Relaxed surfaces of Cu6FeO8 (Fm-3m)

Miller indices refer to the conventional cell with roughly a = 9.1 Å. A slab's termination, or an adsorbate's site, needn't be the most stable one. Unless it was free, the lattice is the bulk crystal's, which may come from another functional.

A (111) slab (12 Cu, 2 Fe and 16 O atoms, net moment 8 μB), relaxed in r2SCAN with the first 15 atoms held:
30
Lattice="6.3586 0 0 -3.1507 5.5232 0 0 0 23.1986" pbc="T T F"
O 6.32 0.023 9.965
Cu -0.014 1.855 10.427
Cu -1.59 4.617 10.427
Cu 1.59 4.617 10.427
O 0.01 3.687 10.889
O -0.071 1.635 12.309
O -1.773 4.723 12.32
O 1.752 4.775 12.309
Cu 1.547 0.948 13.047
Cu 4.726 0.948 13.047
Fe -0.029 3.71 13.047
Cu 3.151 3.71 13.047
O 3.164 0.261 13.785
O 4.549 2.645 13.785
O 1.716 2.697 13.774
O 1.705 1.009 7.218
O 4.631 1.004 7.239
O 3.177 3.542 7.218
Cu 3.159 0.022 7.824
Cu 1.6 2.764 7.82
Cu 4.754 2.768 7.824
Fe 6.337 0.013 7.885
O 0.001 2.131 8.546
O -1.354 4.48 8.544
O 1.358 4.466 8.546
O -0.07 3.734 15.627
Cu 3.101 0.1 15.713
Cu 1.565 2.784 15.705
Cu 4.658 2.78 15.713
O 3.109 1.888 16.227

A (331) slab (30 Cu, 5 Fe and 40 O atoms, net moment 17.5 μB), relaxed in r2SCAN with the first 29 atoms held:
75
Lattice="6.3586 0 0 3.0646 13.886 0 0 0 24.2332" pbc="T T F"
Cu 6.373 0.729 10.487
Cu 4.726 7.672 10.487
Cu 7.905 7.672 10.487
O 3.108 6.758 10.911
O 8.046 11.443 11.238
O 4.52 11.494 11.248
Cu 1.59 3.287 11.529
Cu 4.769 3.287 11.529
O 3.19 4.322 11.452
Cu 3.122 10.23 11.529
Fe 6.301 10.23 11.529
O 6.348 2.252 11.606
O 4.557 9.017 11.821
O 8.082 8.965 11.811
O 3.136 13.702 12.147
Cu 3.165 5.844 12.571
Cu 4.697 12.787 12.571
Cu 7.877 12.787 12.571
O 6.259 11.873 12.995
O 1.773 2.671 13.322
O 4.606 2.723 13.332
O 6.34 9.437 13.536
Cu 3.208 1.459 13.613
Fe 6.387 1.459 13.613
Cu 4.74 8.402 13.613
Cu 7.92 8.402 13.613
O 3.14 7.367 13.69
O 1.81 0.194 13.895
O 4.643 0.246 13.905
O 1.737 1.168 7.174
O 4.628 1.169 7.152
O 6.319 8.073 7.24
Cu 3.187 0.006 7.411
O 3.141 6.291 7.521
Cu 4.752 7.147 7.531
Cu 7.891 7.15 7.52
Fe 6.366 0.05 7.632
O 4.801 12.728 7.655
O 7.708 12.738 7.673
O 3.168 3.449 8.06
Cu 1.613 2.535 8.403
Cu 4.728 2.527 8.394
Cu 6.296 9.502 8.381
O 6.352 1.687 8.848
Fe 3.155 5.108 9.224
O 4.972 6.28 9.237
O 7.663 6.305 9.226
O 6.264 11.026 9.44
Cu 4.698 12.068 9.41
Cu 7.84 12.056 9.418
O 3.086 13.065 9.447
Cu 6.333 5.05 9.499
O 4.936 3.835 9.717
O 1.4 3.859 9.718
O 6.325 8.585 10.075
O 3.224 4.887 14.2
Cu 1.63 3.989 14.719
Cu 4.761 3.996 14.714
Cu 6.298 10.883 14.747
O 6.344 3.084 15.126
O 5.028 7.566 15.276
O 7.651 7.569 15.278
Fe 3.154 6.499 15.618
Cu 6.344 6.343 15.683
Cu 4.701 13.27 15.678
Cu 7.846 13.279 15.666
O 6.276 12.422 15.782
O 1.505 5.307 16.034
O 4.859 5.27 16.039
Cu 6.359 1.599 16.116
O 6.333 9.859 16.422
O 3.096 13.732 16.422
Cu 4.781 8.911 16.578
Cu 7.882 8.923 16.564
O 3.156 8.123 16.874
